Relaxed structures from a DFT study of randomly placed interstitial C atoms in CuAl2 (I4/mcm); 6.2 per 100 lattice sites

They can include metastable forms, forms that only their symmetry keeps from distorting, and reference structures, such as a clean host or a free molecule. Many lattices were held, and may come from another functional. Learned potentials proposed many of the starting structures, and made any amorphous part.

A periodic cell (140 Al, 13 C and 70 Cu atoms), relaxed in PBEsol with the lattice free:
223
Lattice="-12.0663 -6.1039 4.8494 -6.0124 12.1408 -4.8811 -3.0538 -9.1136 -12.1633" pbc="T T T"
Cu -9.205 2.903 -15.822
Al -8.109 -0.925 -14.562
Al -10.008 0.935 -14.478
Cu -9.036 -2.974 -13.41
Cu -9.158 3.017 -13.371
Cu -12.13 0.021 -13.332
Al -16.286 -1.156 -12.369
Al -17.251 -3.986 -12.263
Al -7.909 -4.861 -12.247
Al -11.109 -3.99 -12.2
Al -5.052 -3.836 -12.167
Al -19.171 -2.124 -12.229
Al -7.007 -1.99 -12.172
Al -8.135 0.972 -12.22
Al -7.402 -7.687 -12.115
Al -4.011 -7.062 -12.121
Al -14.318 -5.211 -12.059
Al -12.992 -2.115 -12.07
Al -10.023 -0.959 -12.132
Al -14.178 0.835 -12.106
Al -11.147 2.063 -12.115
Al -6.995 3.969 -12.08
Cu -9.101 -9.149 -10.973
Cu -12.077 -6.002 -10.982
Cu -6.015 -6 -10.954
Cu -18.271 -5.909 -10.981
Cu -9.058 -3.03 -10.965
Cu -9.069 3.05 -10.957
C -15.529 -6.345 -10.853
Cu -15.149 -2.895 -10.918
C -15.137 -0.548 -10.917
Cu -11.996 0.01 -10.909
Cu -6.044 0.005 -10.927
Al -9.894 -11.444 -9.885
Al -10.948 -7.869 -9.901
Al -7.141 1.901 -9.865
Al -12.823 -10.048 -9.779
Al -3.905 -5.108 -9.802
Al -7.115 -4.14 -9.757
Al -13.054 -3.943 -9.779
Al -4.985 -2.03 -9.846
Al -12.98 2.061 -9.755
Al -11.083 3.992 -9.767
Al -7.074 -10.055 -9.659
Al -5.185 -8.165 -9.724
Al -16.776 -7.735 -9.696
Al -14.024 -7.078 -9.744
Al -10.003 -5.095 -9.73
Al -16.248 -4.874 -9.713
Al -19.162 -3.993 -9.721
Al -17.224 -2.082 -9.675
Al -11.103 -2.068 -9.735
Al -8.117 -0.961 -9.739
Al -16.057 0.812 -9.707
Al -9.976 0.999 -9.734
Al -8.093 5.105 -9.739
Al -8.131 -7.084 -9.609
Al -20.086 -1.228 -9.528
Al -13.918 -1.101 -9.504
Cu -12.1 -12.23 -8.593
Cu -15.048 -9.087 -8.559
Cu -15.069 2.912 -8.551
Cu -9.232 -9.29 -8.523
C -11.621 -9.002 -8.488
Cu -6.036 -6.138 -8.52
Cu -18.136 -6.04 -8.509
Cu -12.101 -5.953 -8.547
Cu -15.099 -3.088 -8.475
Cu -9.107 -3.059 -8.513
C -6.138 -2.939 -8.546
Cu -18.105 -0.054 -8.515
Cu -12.007 0.017 -8.493
Cu -5.999 -0.036 -8.511
Cu -9.022 3.038 -8.483
C -6.387 3.071 -8.514
Cu -6.049 6.151 -8.487
Al -14.092 -11.059 -7.528
Al -13.124 4.008 -7.455
Al -7.087 -8.184 -7.302
Al -13.003 -8.099 -7.306
Al -10.052 -7.114 -7.265
Al -4.013 -7.058 -7.305
Al -8.158 -5.179 -7.261
Al -14.13 -5.11 -7.291
Al -2.074 -5.14 -7.304
Al -5.057 -4.07 -7.306
Al -11.099 -4.025 -7.302
Al -16.078 -1.028 -7.289
Al -10.015 -1.021 -7.276
Al -3.961 -0.999 -7.313
Al -14.152 0.865 -7.325
Al -17.157 1.969 -7.336
Al -10.986 1.962 -7.327
Al -5.098 2.102 -7.332
Al -9.971 5.121 -7.349
Al -8.087 7.057 -7.302
Al -16.019 -6.992 -7.244
Al -17.172 -4.026 -7.247
Al -13.014 -2.151 -7.206
Al -7.12 -1.981 -7.163
Al -8.143 0.937 -7.235
Al -6.986 10.062 -7.244
Al -11.112 -10.316 -7.147
Al -7.095 4.176 -7.066
Cu -12.087 6.014 -6.153
C -14.676 -12.279 -6.128
Cu -12.327 -12.202 -6.105
Cu -9.08 -9.217 -6.078
Cu -15.019 -9.067 -6.108
Cu -12.061 -6.097 -6.108
Cu -6.059 -6.089 -6.118
Cu -15.13 -3.056 -6.065
Cu -9.059 -3.08 -6.078
Cu -3.065 -3.125 -6.112
Cu -18.118 -0.051 -6.071
Cu -12.072 -0.087 -6.096
Cu -6.084 0.017 -6.118
Cu -15.186 2.977 -6.143
C -12.049 3.08 -6.11
Cu -9.038 9.082 -6.107
Cu -8.993 3.067 -6.011
Cu -6.061 6.096 -6.032
Al -13.002 -4.015 -4.951
Al -4.047 1.075 -4.999
Al -11.071 -8.153 -4.873
Al -8.136 -7.099 -4.945
Al -14.105 -7.049 -4.882
Al -16.012 -5.154 -4.878
Al -10.017 -5.15 -4.885
Al -4.013 -5.141 -4.882
Al -7.017 -4.061 -4.874
Al -11.085 -2.089 -4.88
Al -5.133 -2.121 -4.912
Al -14.145 -0.972 -4.892
Al -16.077 0.937 -4.881
Al -19.082 2.017 -4.91
Al -13.123 1.963 -4.897
Al -14.255 5.087 -4.947
Al -10.349 7.334 -4.942
Al -6.966 8.185 -4.912
Al -12.971 -10.076 -4.822
Al -17.151 -2.044 -4.847
Al -1.958 -1.162 -4.799
Al -8.124 -1.012 -4.814
Al -9.974 0.92 -4.827
Al -6.958 2.067 -4.836
Al -11.018 4.04 -4.773
Al -5.085 3.993 -4.843
Al -8.209 5.235 -4.643
Cu -15.029 -9.16 -3.677
Cu -12.057 -6.099 -3.684
Cu -6.054 -6.146 -3.706
Cu -9.089 -3.116 -3.67
Cu -3.038 -3.062 -3.679
Cu -15.086 -3.029 -3.681
Cu -6.03 -0.056 -3.708
Cu -12.057 -0.005 -3.702
Cu -15.093 3.033 -3.728
Cu -2.966 3.051 -3.71
Cu -12.256 5.873 -3.669
Cu -8.859 9.376 -3.676
Cu -9.014 2.985 -3.603
Cu -5.989 6.04 -3.624
C -9.376 6.432 -3.472
Al -14.02 -4.961 -2.617
Al -5.081 -4.073 -2.553
Al -14.136 0.938 -2.56
Al -3.733 5.309 -2.61
Al -12.988 -8.204 -2.519
Al -10.025 -7.098 -2.479
Al -8.124 -5.185 -2.523
Al -11.128 -4.052 -2.453
Al -7.005 -2.187 -2.543
Al -13.002 -2.077 -2.519
Al -4.093 -1.158 -2.504
Al -10.016 -1.037 -2.475
Al -16.05 -0.903 -2.473
Al -8.117 0.874 -2.503
Al -4.711 1.707 -2.53
Al -17.142 2.069 -2.497
Al -16.132 5.02 -2.476
Al -14.245 6.892 -2.506
Al -1.93 1.147 -2.426
Al -11.112 2.026 -2.433
Al -13.043 3.889 -2.409
Al -6.807 3.867 -2.382
Al -7.903 7.241 -2.402
Al -10.727 7.719 -2.358
Al -10.094 4.965 -2.311
C -3.472 0.37 -1.371
Cu -12.081 -6.127 -1.257
Cu -9.048 -3.097 -1.261
Cu -15.12 -2.921 -1.289
Cu -6.137 -0.243 -1.265
Cu -12.015 -0.063 -1.273
Cu -15.116 3.024 -1.291
Cu -2.771 3.325 -1.269
C -14.834 -6.067 -1.246
Cu -9.095 3.022 -1.207
Cu -12.09 5.948 -1.189
C -5.619 2.76 -1.13
Al -2.255 -0.745 -0.162
Al -7.2 -4.225 -0.075
Al -11.093 -2.152 -0.072
Al -13.961 -1.096 -0.072
Al -9.937 0.926 -0.086
Al -16.182 1.107 -0.074
Al -13.338 1.715 -0.127
Al -7.119 1.921 -0.141
Al -17.175 3.998 -0.081
Al -11.185 -8.18 -0.031
Al -10.104 -5.106 -0.02
Al -13.034 -4.044 -0.037
Al -4.994 -2.024 0.02
Al -8.114 -1.035 -0.016
C -14.665 0.412 1.038
C -5.719 -3.556 1.068
Cu -12.134 -6.117 1.205
Cu -9.081 -3.054 1.173
Cu -11.811 -0.142 1.184
Al -11.068 -4.103 2.407
Al -12.846 -2.103 2.357
Cu -12.109 -6.089 3.652

A periodic cell (140 Al, 13 C and 70 Cu atoms), relaxed in PBEsol with the lattice free:
223
Lattice="-3.1411 -3.0266 -12.2561 -2.9939 -14.929 2.3642 -15.2336 3.0335 2.3313" pbc="T T T"
Cu -6.269 -5.984 -11.127
Cu -9.292 -2.945 -11.102
Cu -3.185 -3.046 -11.029
Al -7.097 -15.944 -9.893
Al -8.22 -12.945 -9.873
Al -10.162 -11.021 -9.886
Al -7.177 -9.984 -9.856
Al -5.207 -8.094 -9.885
Al -8.139 -7.055 -9.859
Al -4.11 -5.136 -9.918
Al -10.387 -4.87 -9.891
Al -7.578 -4.272 -9.932
Al -13.252 -4.006 -9.945
Al -11.447 -2.035 -9.884
Al -14.388 -0.953 -9.896
Al -11.253 -8.042 -9.817
Al -14.075 -7.114 -9.811
Al -5.344 -2.244 -9.739
Cu -18.357 -5.876 -8.782
C -8.9 -5.555 -8.764
C -18.375 -3.403 -8.754
Cu -9.114 -15.057 -8.691
C -12.261 -14.633 -8.747
Cu -12.23 -11.987 -8.726
Cu -6.197 -12.034 -8.669
Cu -15.253 -8.993 -8.655
Cu -15.185 -3.018 -8.7
Cu -9.186 -9.001 -8.637
Cu -6.013 -6.101 -8.646
Cu -12.287 -5.984 -8.634
Cu -3.076 -3.135 -8.642
Cu -9.444 -2.769 -8.635
C -6.521 -3.4 -8.51
Al -20.383 -10.976 -7.582
Al -19.288 -8.007 -7.58
Al -11.261 -15.851 -7.533
Al -7.123 -14.059 -7.455
Al -19.324 -13.958 -7.549
Al -16.287 -12.852 -7.545
Al -10.128 -12.868 -7.464
Al -14.321 -11.034 -7.549
Al -5.109 -10.182 -7.538
Al -17.343 -9.878 -7.512
Al -11.237 -9.928 -7.468
Al -10.048 -6.756 -7.531
Al -17.072 -4.107 -7.502
Al -13.228 -1.972 -7.462
Al -16.23 -0.912 -7.535
Al -13.413 -13.833 -7.389
Al -8.219 -11.031 -7.412
Al -13.209 -8.053 -7.373
Al -7.166 -7.958 -7.359
Al -16.272 -6.901 -7.392
Al -14.291 -5.03 -7.431
Al -5.029 -4.101 -7.389
Al -7.286 -1.877 -7.432
Al -10.202 -0.808 -7.372
Al -4.405 -7.263 -7.307
Al -7.888 -4.632 -7.344
Al -11.318 -3.887 -7.345
Cu -18.342 -11.918 -6.355
Cu -15.297 -14.904 -6.294
Cu -9.214 -14.921 -6.296
Cu -12.241 -11.938 -6.266
C -5.629 -8.744 -6.258
Cu -18.388 -6.004 -6.316
Cu -15.284 -2.907 -6.254
Cu -6.157 -12.055 -6.215
Cu -15.346 -8.878 -6.2
Cu -9.19 -8.889 -6.234
C -2.88 -6.56 -6.234
Cu -12.218 -6.023 -6.23
Cu -3.152 -3.036 -6.195
Cu -9.193 -2.897 -6.161
Cu -12.222 0.072 -6.213
Cu -3.343 -9.193 -6.08
Cu -6.21 -5.873 -6.09
Al -7.117 -15.917 -5.169
Al -17.336 -13.928 -5.168
Al -20.4 -12.874 -5.187
Al -13.457 -10.008 -5.167
Al -16.317 -10.985 -5.087
Al -10.124 -10.968 -5.081
Al -19.367 -9.938 -5.128
Al -7.022 -9.902 -5.135
Al -17.476 -8.057 -5.077
Al -13.105 -3.877 -5.135
Al -4.973 -1.883 -5.052
Al -5.211 -14.038 -4.99
Al -11.196 -13.858 -5.017
Al -8.205 -12.913 -5.044
Al -14.308 -12.82 -4.993
Al -11.209 -8.077 -5.031
Al -3.901 -5.244 -5.021
Al -10.167 -4.97 -5.003
Al -16.713 -4.708 -5.049
Al -17.284 -1.997 -4.973
Al -11.211 -1.982 -4.98
Al -14.181 -0.881 -5.049
Al -8.225 -0.907 -4.953
Al -14.457 -6.753 -4.911
Al -8.248 -6.823 -4.934
Al -4.046 -11.176 -4.833
Al -7.227 -3.925 -4.819
Al -5.097 -7.987 -4.532
Cu -18.358 -11.876 -3.897
Cu -15.046 -2.8 -3.853
C -15.014 0.617 -3.91
Cu -9.156 -14.935 -3.839
Cu -6.148 -11.937 -3.785
Cu -12.25 -11.745 -3.776
C -12.138 -9.453 -3.847
Cu -15.384 -9.023 -3.786
Cu -8.983 -8.938 -3.818
Cu -12.153 -6.025 -3.847
Cu -2.933 -3.048 -3.804
Cu -6.084 -5.955 -3.686
C -15.618 -5.59 -3.675
Cu -9.267 -2.962 -3.7
C -6.068 -2.746 -3.702
Cu -11.999 -0.008 -3.738
Cu -3.052 -9.042 -3.609
Al -19.488 -13.837 -2.787
Al -13.069 -13.921 -2.703
Al -16.567 -13.119 -2.696
Al -13.175 -8.121 -2.691
Al -14.032 -4.858 -2.718
Al -16.056 -0.718 -2.721
Al -7.156 -13.933 -2.592
Al -10.119 -12.868 -2.611
Al -8.143 -10.989 -2.585
Al -17.367 -9.953 -2.579
Al -16.424 -7.074 -2.587
Al -10.089 -6.925 -2.634
Al -2.095 -5.036 -2.631
Al -4.061 -12.928 -2.523
Al -5.119 -9.959 -2.452
Al -7.028 -7.986 -2.5
Al -8.193 -5.039 -2.455
Al -16.909 -4.285 -2.533
Al -11.211 -3.994 -2.536
Al -5.036 -3.951 -2.515
Al -13.05 -2.031 -2.536
Al -4.03 -0.888 -2.475
Al -5.214 -15.818 -2.427
Al -14.374 -11.125 -2.378
Al -10.949 -9.987 -2.409
Al -7.238 -1.919 -2.372
Al -10.078 -0.946 -2.428
Al -13.873 1.286 -2.434
Al -3.991 -6.901 -2.327
Cu -9.147 -14.898 -1.367
Cu -18.484 -11.952 -1.386
Cu -15.222 -8.907 -1.368
Cu -9.055 -8.913 -1.362
Cu -12.201 -6.074 -1.419
Cu -15.213 -2.861 -1.432
Cu -3.081 -2.946 -1.354
Cu -6.086 -11.984 -1.33
Cu -12.091 -11.926 -1.335
Cu -6.063 -5.933 -1.269
Cu -9.175 -2.993 -1.252
Cu -6.115 0.079 -1.281
C -15.475 -12.409 -1.205
Cu -3.117 -8.998 -1.184
Cu -12.136 -0.065 -1.25
Al -11.155 -13.937 -0.151
Al -7.015 -9.897 -0.196
Al -10.016 -5.094 -0.223
Al -13.577 -4.276 -0.212
Al -1.199 -3.985 -0.24
Al -5.153 -1.991 -0.167
Al -14.272 -0.885 -0.162
Al -16.199 0.986 -0.158
Al -8.114 -12.872 -0.134
Al -10.024 -10.985 -0.073
Al -16.309 -10.889 -0.13
Al -13.107 -9.862 -0.145
Al -11.14 -8.013 -0.148
Al -14.135 -7.01 -0.126
Al -8.055 -6.935 -0.078
Al -4.06 -4.951 -0.064
Al -7.058 -3.904 -0.075
Al -2.104 -0.943 -0.051
Al -5.045 -13.964 -0.032
Al -13.987 -13.001 -0.031
Al -4.003 -11.025 -0.028
Al -17.332 -8.016 -0.041
Al -5.117 -8 0.002
Al -16.496 -4.823 -0.045
Al -11.292 -2.234 -0.001
Al -8.196 -0.888 -0.043
Al -10.126 0.959 0.012
Al -2.153 -6.831 0.079
C -14.938 -5.487 0.965
Cu -15.374 -2.868 1.044
Cu -18.274 -11.884 1.078
Cu -12.129 -11.879 1.112
Cu -6.028 -11.947 1.12
Cu -15.216 -8.952 1.074
Cu -9.084 -8.915 1.076
Cu -11.975 -5.973 1.064
Cu -12.196 -0.027 1.146
Cu -2.968 -8.951 1.175
Cu -6.075 -5.917 1.179
C -12.357 -3.584 1.176
Cu -9.047 -2.993 1.159
Al -7.915 -10.836 2.19
Al -11.19 -9.822 2.235
Al -16.068 -6.72 2.187
Al -13.176 -2.012 2.214
Al -7.009 -14.007 2.289
Al -10.133 -12.844 2.294
Al -14.243 -10.955 2.294
Al -17.282 -9.864 2.318
Al -13.098 -7.965 2.317
Al -10.034 -6.916 2.346
Al -16.148 -12.867 2.392
Al -13.857 -4.685 2.406
Al -14.205 0.954 2.361
Cu -18.225 -11.946 3.515
Cu -12.24 -11.887 3.53
Cu -15.189 -8.843 3.472

A periodic cell (140 Al, 13 C and 70 Cu atoms), relaxed in PBEsol with the lattice free:
223
Lattice="12.0969 -6.0507 0.0074 -3.0024 -9.0475 12.1344 -3.0497 -9.112 -12.1943" pbc="T T T"
Cu 9.025 -15.14 -10.927
Al -0.815 -9.893 -9.882
Al 7.01 -14.26 -9.739
Al 4.075 -13.153 -9.73
Al 2.147 -11.255 -9.708
Cu 0.008 -11.987 -8.577
Cu 3.095 -15.144 -8.542
Cu 6.229 -12.165 -8.488
C 8.664 -12.079 -8.477
Cu -2.926 -9.219 -8.53
Cu 3.062 -9.186 -8.498
Al 7.043 -16.13 -7.345
Al 5.108 -14.193 -7.313
Al 2.076 -13.058 -7.305
Al -2.052 -11.207 -7.318
Al 0.989 -10.042 -7.316
Al -0.936 -8.142 -7.284
Al -1.115 -14.044 -7.222
Al 4.009 -11.201 -7.211
Al 7.002 -10.031 -7.223
Al 8.045 -13.3 -7.1
Cu 6.015 -18.183 -6.155
Cu 2.942 -15.133 -6.134
Cu -0.001 -12.129 -6.135
Cu -2.997 -9.163 -6.071
Cu 3.027 -9.099 -6.105
Cu -0.071 -6.043 -6.086
Cu 6.04 -12.181 -6.046
Al 4.901 -16.158 -5.142
Al 2.029 -11.159 -4.979
Al 0.883 -8.212 -4.992
Al 6.993 -20.13 -4.933
Al 2.021 -17.202 -4.908
Al 8.149 -17.238 -4.942
Al -1.032 -16.1 -4.907
Al 0.877 -14.182 -4.933
Al -2.086 -13.111 -4.86
Al 3.932 -13.067 -4.907
Al 8.09 -11.168 -4.856
Al -0.948 -10.123 -4.899
Al 5.099 -10.084 -4.928
Al -2.084 -7.028 -4.871
Al 3.992 -7.043 -4.902
Al -1.043 -4.045 -4.893
Al 7.082 -14.214 -4.767
Al 6.976 -8.159 -4.79
Cu 6.024 -17.936 -3.699
C 6.014 -15.531 -3.678
Cu -3.11 -15.141 -3.708
Cu 2.91 -15.127 -3.702
Cu -0.052 -12.151 -3.672
Cu 3.083 -9.122 -3.728
Cu -0.057 -6.107 -3.668
Cu 6.021 -12.148 -3.645
Cu -2.836 -9.067 -3.63
Cu 9.01 -9.111 -3.621
Al 2.018 -7.074 -2.862
Al -2.089 -17.197 -2.583
Al 0.824 -16.103 -2.615
Al 2.052 -19.15 -2.457
Al 3.938 -17.188 -2.461
Al -5.137 -16.142 -2.531
Al -1.078 -14.236 -2.501
Al 1.898 -13.243 -2.485
Al -4.01 -13.014 -2.488
Al 4.106 -11.063 -2.5
Al 1.316 -10.42 -2.514
Al 5.243 -8.162 -2.53
Al 0.935 -3.922 -2.509
Al 5.059 -14.223 -2.434
Al 8.142 -13.073 -2.442
Al -2.05 -11.171 -2.445
Al 9.938 -11.145 -2.43
Al 7.043 -10.14 -2.413
Al 8.105 -7.033 -2.435
Al 4.977 -20.038 -2.299
Al 7.23 -16.154 -2.291
Al -0.748 -8.205 -2.325
Al 3.945 -5.169 -2.293
Al 10.969 -8.005 -2.154
C 2.598 -11.746 -1.365
Cu -0.031 -18.217 -1.329
Cu -3.138 -15.106 -1.272
Cu 3.014 -15.125 -1.269
Cu 3.258 -8.908 -1.29
Cu -0.125 -5.872 -1.275
Cu 3.031 -21.175 -1.245
Cu 6.004 -18.105 -1.243
Cu -0.126 -12.352 -1.198
Cu 6.046 -12.157 -1.236
Cu 9.018 -9.08 -1.183
Cu -2.938 -9.038 -1.233
Cu 6.112 -6.058 -1.214
Cu 2.986 -2.968 -1.231
C 0.569 -9.241 -1.115
C 2.747 -6.479 -1.147
Al 1.927 -17.077 -0.392
Al 0.931 -20.395 -0.161
Al 6.898 -20.166 -0.07
Al -1.92 -19.255 -0.061
Al -1.362 -16.467 -0.123
Al 5.112 -16.018 -0.069
Al 3.809 -12.849 -0.139
Al 1.312 -7.693 -0.113
Al 1.961 -4.94 -0.052
Al 5.064 -22.151 -0.045
Al 8.159 -17.225 -0.04
Al -4.172 -17.047 -0.041
Al 7.051 -14.169 -0.035
Al -2.158 -13.091 -0.008
Al 8.093 -11.144 -0.001
Al -0.957 -10.086 -0.048
Al 5.158 -10.008 0.029
Al 7.044 -8.073 0.02
Al -2.039 -6.961 -0.028
Al 8.106 -5.076 -0.001
Al 5.064 -4.017 -0.048
Al -0.99 -3.925 0.023
Al 0.942 -2.02 0.037
Al 3.801 -19.002 0.052
Al 0.838 -14.333 0.11
Al 1.742 -10.68 0.059
Al 4.198 -7.064 0.096
Al 9.996 -6.968 0.13
Cu 0.266 -18.431 1.133
C -2.659 -17.752 1.053
Cu 3.134 -14.916 1.131
Cu 3.054 -21.249 1.179
Cu 6.027 -18.095 1.164
Cu -3.272 -14.974 1.213
Cu -0.01 -12.088 1.203
Cu 6.019 -12.133 1.159
Cu 9.069 -9.073 1.213
Cu -2.918 -9.024 1.155
Cu 0.022 -6.014 1.188
Cu 6.073 -6.02 1.236
Cu 3.033 -3.045 1.209
C 2.458 -17.901 1.296
C -0.212 -15.642 1.261
Cu 3.122 -9.022 1.255
Al 5.033 -20.028 2.207
Al 7.273 -16.155 2.229
Al 4.018 -17.053 2.347
Al 1.297 -16.393 2.327
Al 5.149 -14.195 2.333
Al -1.601 -16.842 2.44
Al -1.009 -14.127 2.387
Al 2.073 -13.007 2.392
Al 8.18 -13.011 2.363
Al -2.007 -11.095 2.413
Al 4.004 -11.139 2.399
Al 10.074 -11.099 2.409
Al 7.057 -10.075 2.39
Al -0.892 -8.068 2.409
Al 11.149 -8.105 2.413
Al 1.942 -7.175 2.448
Al 8.126 -7.029 2.428
Al 4.099 -4.976 2.42
Al 0.976 -3.95 2.398
Al -5.142 -16.098 2.485
Al -3.997 -12.934 2.452
Al 0.977 -10.017 2.52
Al 5.177 -8.151 2.478
Al 2.07 -19.357 2.577
Cu 6.019 -17.921 3.618
C 6.062 -15.501 3.599
Cu -3.029 -15.084 3.616
Cu 2.932 -15.081 3.605
Cu 0.009 -12.148 3.633
Cu 6.068 -12.08 3.58
Cu 9.121 -9.056 3.618
Cu -2.895 -9.024 3.581
Cu -0.031 -6.026 3.646
C 2.908 -5.952 3.64
Cu 3.073 -9.142 3.682
Al 7.076 -14.16 4.729
Al 4.061 -13.132 4.686
Al 6.978 -20.127 4.817
Al 8.147 -17.174 4.844
Al 0.896 -14.201 4.849
Al -2.076 -13.065 4.846
Al 1.997 -11.094 4.837
Al 8.131 -11.123 4.789
Al -0.932 -10.054 4.8
Al 5.138 -10.025 4.811
Al 7.017 -8.126 4.753
Al -2.066 -7.011 4.819
Al -0.961 -3.983 4.834
Al 2.038 -17.162 4.865
Al -0.983 -16.097 4.913
Al 0.922 -8.142 4.922
Al 4.044 -7.039 4.859
Al 4.927 -16.112 5.054
Cu 6.113 -12.133 6.014
Cu -3.022 -9.085 6.005
Cu 6.052 -18.138 6.075
Cu 2.985 -15.118 6.072
Cu -0.008 -12.145 6.063
C 3.186 -12.083 6.075
Cu 3.021 -8.995 6.064
Cu -0.051 -6.055 6.073
Al -1.889 -11.05 7.144
Al -0.946 -14.179 7.233
Al 8.042 -13.251 7.165
Al 7.023 -10.004 7.219
Al 7.033 -16.116 7.275
Al 5.132 -14.173 7.311
Al 4.168 -10.984 7.344
Al 0.954 -10.038 7.301
Al -0.971 -8.143 7.259
Al 2.057 -13.102 7.352
Cu 3.042 -15.094 8.504
Cu 0.094 -12.145 8.499
Cu 6.121 -12.088 8.492
C 8.801 -12.004 8.468
C -3.178 -11.739 8.451
Cu -3.006 -9.203 8.486
Cu 3.024 -9.096 8.455
Al 7.016 -14.182 9.745
Al 4.057 -13.064 9.707
Al 2.112 -11.15 9.673
Al -0.896 -9.977 9.719
Cu -2.996 -9.024 10.939
